Relaxed structures from a DFT study of gaseous Al(acac)3; name: tris(acetylacetonato)aluminium

They can include metastable forms and fragments. An ion may have rearranged or come apart. Learned potentials proposed many of the starting structures.

The neutral form of Al(acac)3 (1 Al, 15 C, 21 H and 6 O atoms, singlet), relaxed in ωB97X-D3(BJ):
43
pbc="F F F"
Al -0.053 0.043 0.069
C -3.654 -0.945 1.986
C -2.486 -0.092 1.559
O -1.625 -0.672 0.828
C -2.405 1.248 1.971
C -1.333 2.08 1.608
C -1.289 3.509 2.087
O -0.356 1.717 0.883
H -3.274 -1.828 2.522
H -4.174 -1.309 1.086
H -4.363 -0.403 2.625
H -3.197 1.654 2.599
H -0.366 3.66 2.667
H -1.237 4.176 1.212
H -2.159 3.776 2.702
C 1.131 -3.728 -1.356
C 1.025 -2.563 -0.404
O 0.264 -1.618 -0.779
C 1.735 -2.578 0.808
C 1.639 -1.536 1.746
C 2.39 -1.622 3.05
O 0.941 -0.488 1.585
H 0.127 -4.155 -1.505
H 1.812 -4.51 -0.995
H 1.476 -3.359 -2.334
H 2.361 -3.439 1.04
H 2.962 -2.554 3.148
H 3.073 -0.761 3.122
H 1.673 -1.54 3.881
C -1.689 1.243 -3.606
C -0.633 1.017 -2.553
O -1.057 0.577 -1.44
C 0.714 1.297 -2.835
C 1.728 1.147 -1.874
C 3.152 1.509 -2.214
O 1.539 0.723 -0.692
H -2.196 0.287 -3.808
H -2.446 1.936 -3.208
H -1.275 1.645 -4.54
H 0.978 1.672 -3.823
H 3.792 0.629 -2.049
H 3.492 2.294 -1.521
H 3.264 1.859 -3.249

The cation of Al(acac)3 (1 Al, 15 C, 21 H and 6 O atoms, charge +1, doublet), relaxed in ωB97X-D3(BJ):
43
pbc="F F F"
Al 0.048 -0.029 -0.016
C -3.774 -0.891 1.891
C -2.556 -0.13 1.469
O -1.687 -0.662 0.775
C -2.431 1.267 1.904
C -1.278 2.122 1.6
C -1.275 3.517 2.143
O -0.336 1.706 0.922
H -3.717 -1.925 1.528
H -4.672 -0.402 1.481
H -3.867 -0.878 2.988
H -3.243 1.693 2.5
H -0.376 4.05 1.81
H -2.178 4.053 1.809
H -1.303 3.484 3.244
C 1.248 -3.76 -1.327
C 1.087 -2.595 -0.395
O 0.278 -1.682 -0.783
C 1.784 -2.548 0.825
C 1.605 -1.524 1.762
C 2.32 -1.556 3.081
O 0.83 -0.513 1.579
H 0.263 -4.225 -1.488
H 1.952 -4.51 -0.946
H 1.594 -3.389 -2.304
H 2.457 -3.367 1.072
H 2.931 -2.458 3.205
H 2.962 -0.664 3.156
H 1.581 -1.496 3.895
C -1.677 1.22 -3.56
C -0.603 1.002 -2.534
O -1.015 0.604 -1.381
C 0.741 1.236 -2.843
C 1.774 1.106 -1.899
C 3.189 1.455 -2.256
O 1.588 0.707 -0.697
H -2.195 0.265 -3.738
H -2.422 1.926 -3.16
H -1.281 1.603 -4.508
H 0.992 1.578 -3.846
H 3.827 0.573 -2.087
H 3.543 2.245 -1.575
H 3.291 1.791 -3.295

The anion of Al(acac)3 (1 Al, 15 C, 21 H and 6 O atoms, charge -1, doublet), relaxed in ωB97X-D3(BJ):
43
pbc="F F F"
Al -0.105 0.094 -0.022
C -3.565 -1.011 2.135
C -2.477 -0.1 1.605
O -1.823 -0.544 0.627
C -2.268 1.158 2.208
C -1.304 2.06 1.719
C -1.159 3.422 2.367
O -0.532 1.836 0.748
H -3.093 -1.932 2.511
H -4.229 -1.297 1.304
H -4.155 -0.547 2.939
H -2.887 1.45 3.058
H -0.151 3.49 2.806
H -1.237 4.199 1.592
H -1.91 3.602 3.15
C 1.165 -3.587 -1.432
C 0.99 -2.447 -0.466
O 0.234 -1.445 -0.928
C 1.572 -2.445 0.809
C 1.438 -1.423 1.758
C 2.091 -1.489 3.112
O 0.719 -0.316 1.546
H 0.185 -4.024 -1.707
H 1.797 -4.387 -1.012
H 1.627 -3.237 -2.376
H 2.179 -3.314 1.086
H 2.662 -2.422 3.248
H 2.778 -0.633 3.26
H 1.333 -1.424 3.918
C -1.587 1.045 -3.867
C -0.589 0.965 -2.728
O -1.08 0.714 -1.594
C 0.777 1.184 -2.988
C 1.736 1.18 -1.955
C 3.186 1.481 -2.278
O 1.485 0.951 -0.743
H -2.053 0.054 -3.988
H -2.384 1.755 -3.597
H -1.125 1.35 -4.816
H 1.096 1.392 -4.01
H 3.788 0.594 -2.027
H 3.532 2.307 -1.637
H 3.34 1.742 -3.335
